Relaxed structures: Pm-3m VRh3(100) on I4/mmm Mn3Ga(001)

1 cell of VRh3(100) on 1 of Mn3Ga(001), with [001] along [100]; the film is strained by +0.9% and +0.9% in the plane and −0.7% along its normal. The learned potential PET-MAD placed the film on the substrate, for up to three pairs of terminations. DFT then relaxed up to 6 Å on each side of the interface, with the rest of the substrate held and the rest of the film rigid, and the same atoms of each slab alone.

The interface (4 Ga, 12 Mn, 12 Rh and 4 V atoms), relaxed in r2SCAN+rVV10:
32
Lattice="3.8025 0 0 0 3.8025 0 0 0 40.96" pbc="T T F"
Mn 0 0 6.675
Ga 1.901 1.901 6.675
Mn 1.901 0 8.495
Mn 0 1.901 8.495
Ga 0 0 10.315
Mn 1.901 1.901 10.315
Mn 1.901 0 12.134
Mn 0 1.901 12.134
Mn 0 0 13.954
Ga 1.901 1.901 13.954
Mn 1.901 0 15.736
Mn 0 1.901 15.738
Ga 0 0 17.488
Mn 1.901 1.901 17.52
Mn 1.902 0 19.409
Mn 0.001 1.901 19.416
Rh 0.001 0 21.261
Rh 1.902 1.901 21.294
Rh 1.902 0 23.096
V 0.001 1.901 23.057
Rh 0.001 0 24.979
Rh 1.902 1.901 24.973
Rh 1.902 0 26.813
V 0.001 1.901 26.813
Rh 0.001 0 28.684
Rh 1.902 1.901 28.684
V 0 1.902 30.473
Rh 1.902 3.801 30.548
Rh 1.9 1.9 32.437
Rh 3.802 3.8 32.438
V 0.004 1.901 34.095
Rh 1.899 3.799 34.311

The strained slab of Pm-3m VRh3(100) alone (12 Rh and 4 V atoms), relaxed in r2SCAN+rVV10:
16
Lattice="3.8025 0 0 0 3.8025 0 0 0 26.88" pbc="T T F"
Rh 1.904 1.9 6.945
Rh 0.003 3.802 6.945
V 0.004 1.9 8.594
Rh 1.903 3.802 8.711
Rh 1.903 1.9 10.583
Rh 0.002 3.802 10.583
V 0.002 1.9 12.414
Rh 1.903 3.802 12.414
Rh 1.903 1.9 14.286
Rh 0.002 3.802 14.286
V 0.001 1.901 16.074
Rh 1.903 3.8 16.149
Rh 1.901 1.899 18.038
Rh 0 3.799 18.039
V 0.005 1.9 19.696
Rh 1.9 3.798 19.912

The interface (4 Ga, 12 Mn, 12 Rh and 4 V atoms), relaxed in r2SCAN+rVV10:
32
Lattice="3.8025 0 0 0 3.8025 0 0 0 40.96" pbc="T T F"
Mn 0 0 6.698
Ga 1.901 1.901 6.698
Mn 1.901 0 8.518
Mn 0 1.901 8.518
Ga 0 0 10.337
Mn 1.901 1.901 10.337
Mn 1.901 0 12.157
Mn 0 1.901 12.157
Mn 0 0 13.977
Ga 1.901 1.901 13.977
Mn 1.902 0 15.771
Mn 0.001 1.901 15.771
Ga 0.002 0 17.537
Mn 1.903 1.901 17.563
Mn 0.003 1.901 19.469
Mn 1.904 3.802 19.469
Rh 1.906 1.901 21.342
V 0.005 3.802 21.497
Rh 0.005 1.9 23.24
Rh 1.907 3.802 23.24
Rh 1.907 1.9 25.11
V 0.006 3.802 25.145
Rh 0.006 1.9 26.972
Rh 1.907 3.802 26.972
Rh 1.907 1.9 28.843
V 0.006 3.802 28.843
Rh 0.005 1.9 30.666
Rh 1.905 3.801 30.665
Rh 1.904 1.899 32.534
V 0.014 0.002 32.629
Rh 0.008 1.903 34.291
Rh 1.911 3.801 34.291

The strained slab of Pm-3m VRh3(100) alone (12 Rh and 4 V atoms), relaxed in r2SCAN+rVV10:
16
Lattice="3.8025 0 0 0 3.8025 0 0 0 26.88" pbc="T T F"
Rh 1.894 1.909 6.956
V 0.022 3.796 7.224
Rh 1.911 0.001 8.818
Rh 0.006 1.901 8.818
Rh 1.91 1.901 10.734
V 0.011 3.801 10.811
Rh 1.91 0 12.596
Rh 0.009 1.901 12.596
V 0.009 0 14.468
Rh 1.91 1.901 14.468
Rh 0.008 1.901 16.29
Rh 1.908 3.802 16.289
Rh 1.907 1.9 18.159
V 0.017 0.003 18.254
Rh 0.01 1.903 19.916
Rh 1.914 3.801 19.916

The interface (4 Ga, 12 Mn, 12 Rh and 4 V atoms), relaxed in r2SCAN+rVV10:
32
Lattice="3.8025 0 0 0 3.8025 0 0 0 40.96" pbc="T T F"
Mn 1.901 0 6.758
Mn 0 1.901 6.758
Ga 0 0 8.577
Mn 1.901 1.901 8.577
Mn 1.901 0 10.397
Mn 0 1.901 10.397
Mn 0 0 12.217
Ga 1.901 1.901 12.217
Mn 1.901 0 14.037
Mn 0 1.901 14.037
Mn 1.901 1.901 15.839
Ga 0 3.802 15.826
Mn 0 1.901 17.636
Mn 1.901 3.802 17.656
Ga 1.901 1.9 19.512
Mn 0 3.801 19.46
Rh 1.901 3.801 21.285
V 0 1.9 21.502
Rh 1.901 1.9 23.195
Rh 3.802 3.801 23.194
Rh 1.901 3.801 25.08
V 0 1.9 25.151
Rh 1.901 1.9 26.948
Rh 3.802 3.801 26.948
V 3.802 1.9 28.82
Rh 1.901 3.801 28.82
Rh 1.899 1.9 30.641
Rh 3.801 3.801 30.642
Rh 1.898 3.8 32.51
V 0.007 1.903 32.605
Rh 0.001 0.001 34.267
Rh 1.905 1.899 34.267

The slab of I4/mmm Mn3Ga(001) alone (4 Ga and 12 Mn atoms), relaxed in r2SCAN+rVV10:
16
Lattice="3.8025 0 0 0 3.8025 0 0 0 25.92" pbc="T T F"
Mn 1.901 0 6.591
Mn 0 1.901 6.591
Ga 0 0 8.411
Mn 1.901 1.901 8.411
Mn 1.901 0 10.23
Mn 0 1.901 10.23
Mn 0 0 12.05
Ga 1.901 1.901 12.05
Mn 1.901 0 13.87
Mn 0 1.901 13.87
Ga 0 0 15.698
Mn 1.901 1.901 15.667
Mn 1.901 0 17.493
Mn 0 1.901 17.493
Ga 1.901 1.901 19.215
Mn 0 0 19.349
